Relaxed surfaces of GaMoF6 (R-3)

Miller indices refer to the conventional cell with roughly a = 5.3 Å, c = 13.9 Å. A slab's termination, or an adsorbate's site, needn't be the most stable one. Unless it was free, the lattice is the bulk crystal's, which may come from another functional.

A (01-12) slab (18 F, 3 Ga and 3 Mo atoms, net moment 9 μB), relaxed in r2SCAN+U:
24
Lattice="5.0594 0 0 0 5.4436 0 0 0 25.864" pbc="T T F"
F 3.195 3.278 7.334
F 1.463 5.188 8.616
F 0.85 2.269 8.653
Mo 2.537 3.443 9.114
Ga 0.1 0.744 9.346
F 3.57 1.661 9.591
F 4.212 4.623 9.584
F 0.797 0.918 11.037
F 1.868 3.646 11.183
F 4.063 2.837 12.411
F 3.411 5.436 12.401
Mo 0 1.112 12.932
Ga 2.53 3.834 12.932
F 1.649 2.231 13.463
F 0.996 4.83 13.453
F 3.192 4.022 14.681
F 4.263 1.306 14.827
F 1.489 0.563 16.273
F 0.847 3.044 16.28
Ga 4.959 1.48 16.518
Mo 2.522 4.225 16.75
F 3.597 2.479 17.248
F 4.209 5.399 17.211
F 1.865 4.389 18.53

A (11-20) slab (30 F, 5 Ga and 5 Mo atoms, net moment 15 μB), relaxed in r2SCAN+U:
40
Lattice="5.4436 0 0 0.7413 7.3947 0 0 0 26.6863" pbc="T T F"
F 5.068 0.779 6.834
F 1.995 3.037 7.343
F 0.618 5.585 7.663
Mo 0.457 3.597 8.333
Ga 0.801 7.357 8.307
F 2.451 6.933 9.032
F 0.246 1.699 9.141
F 4.08 4.188 9.294
F 5.156 6.896 9.738
F 1.448 4.216 9.992
F 2.912 1.95 10.136
Mo 2.717 0.013 10.8
Ga 3.103 3.707 10.801
F 3.264 5.467 11.481
F 4.692 3.201 11.688
F 0.972 0.487 11.798
F 2.112 3.209 12.337
F 3.825 0.478 12.481
F 6 5.646 12.67
Ga 0 0 13.343
Mo 0.371 3.697 13.343
F 0.185 1.749 14.017
F 2.36 6.916 14.205
F 4.073 4.186 14.35
F 5.213 6.908 14.888
F 1.493 4.194 14.998
F 2.921 1.928 15.205
Ga 3.082 3.688 15.886
Mo 3.468 7.382 15.886
F 3.273 5.444 16.55
F 4.737 3.178 16.694
F 1.029 0.499 16.948
F 2.105 3.207 17.392
F 5.938 5.696 17.545
F 3.734 0.462 17.654
Ga 5.384 0.038 18.379
Mo 5.728 3.798 18.353
F 5.567 1.81 19.024
F 4.189 4.358 19.343
F 1.116 6.615 19.852

A (2-1-16) slab (42 F, 7 Ga and 7 Mo atoms, net moment 21 μB), relaxed in r2SCAN+U:
56
Lattice="7.4317 0 0 -3.4444 8.0579 0 0 0 25.4893" pbc="T T F"
F 4.012 6.17 6.183
F -1.441 4.773 7.234
Ga 4.041 5.044 7.478
F 2.062 5.091 7.578
F 0.619 2.356 7.675
F 3.939 3.248 7.796
F 5.132 0.716 7.865
Mo 0.28 4.336 8.273
F 2.502 1.04 9.154
F 4.459 5.506 9.233
F 0.068 6.176 9.22
Mo 4.445 1.817 9.266
Ga 0.822 1.748 9.458
F -1.01 2.787 9.452
F -0.038 0.122 9.591
F 1.551 3.52 9.634
F 4.642 0.269 10.657
F 2.236 5.966 10.792
F 3.745 2.971 10.932
Ga 0.481 6.625 11.012
Mo 4.176 6.609 10.983
F -1.291 7.234 11.22
F 0.776 1.849 11.333
F -0.099 4.845 11.42
F 4.54 5.069 12.296
F 5.761 2.661 12.571
F 3.711 7.735 12.639
Mo 0.271 3.293 12.745
Ga 3.987 3.293 12.745
F 2.214 3.924 12.919
F 0.82 6.908 12.85
F 3.435 1.517 13.193
F 0.642 1.741 14.07
F -0.233 4.737 14.157
F -1.611 7.409 14.269
Ga -3.383 8.019 14.478
Mo 0.355 8.034 14.506
F 4.23 3.615 14.557
F 5.738 0.62 14.697
F 3.332 6.316 14.832
F -1.008 3.066 15.855
F 0.581 6.464 15.898
F 1.553 3.799 16.038
Ga -0.279 4.837 16.031
Mo 3.529 4.768 16.223
F 0.475 0.41 16.27
F 3.516 1.08 16.256
F -1.959 5.546 16.335
Mo 0.263 2.249 17.216
F 2.842 5.87 17.624
F 4.035 3.337 17.693
F -0.076 4.229 17.814
F 5.913 1.494 17.911
Ga 3.933 1.542 18.011
F 1.984 1.812 18.255
F 3.963 0.416 19.307

A (10-14) slab (24 F, 4 Ga and 4 Mo atoms, net moment 12 μB), relaxed in r2SCAN+U:
32
Lattice="5.0594 0 0 0 7.4317 0 0 0 24.8204" pbc="T T F"
F 1.665 4.517 6.965
F 4.12 0.766 7.224
F 1.974 2.243 8.312
Mo 2.665 0.288 8.372
Ga 2.526 4.05 8.402
F 3.342 5.767 8.489
F 4.096 3.42 9.194
F 0.903 7.123 9.441
F 1.624 4.346 10
F 3.509 0.606 10.188
F 0.667 1.782 11.048
Mo 5.018 3.72 11.049
Ga 0.04 0 11.059
F 4.384 5.683 11.099
F 1.577 6.846 11.996
F 3.341 3.114 12.095
F 4.248 0.331 12.725
F 0.953 4.03 12.824
F 3.205 5.193 13.721
F 1.863 1.663 13.772
Ga 2.49 3.445 13.762
Mo 2.571 7.157 13.771
F 4.08 2.839 14.633
F 0.906 6.53 14.821
F 1.627 3.754 15.38
F 3.493 0.025 15.627
F 4.248 5.109 16.332
Mo 4.924 3.157 16.448
Ga 0.004 6.826 16.419
F 0.556 1.202 16.508
F 3.47 2.679 17.597
F 0.865 6.359 17.855
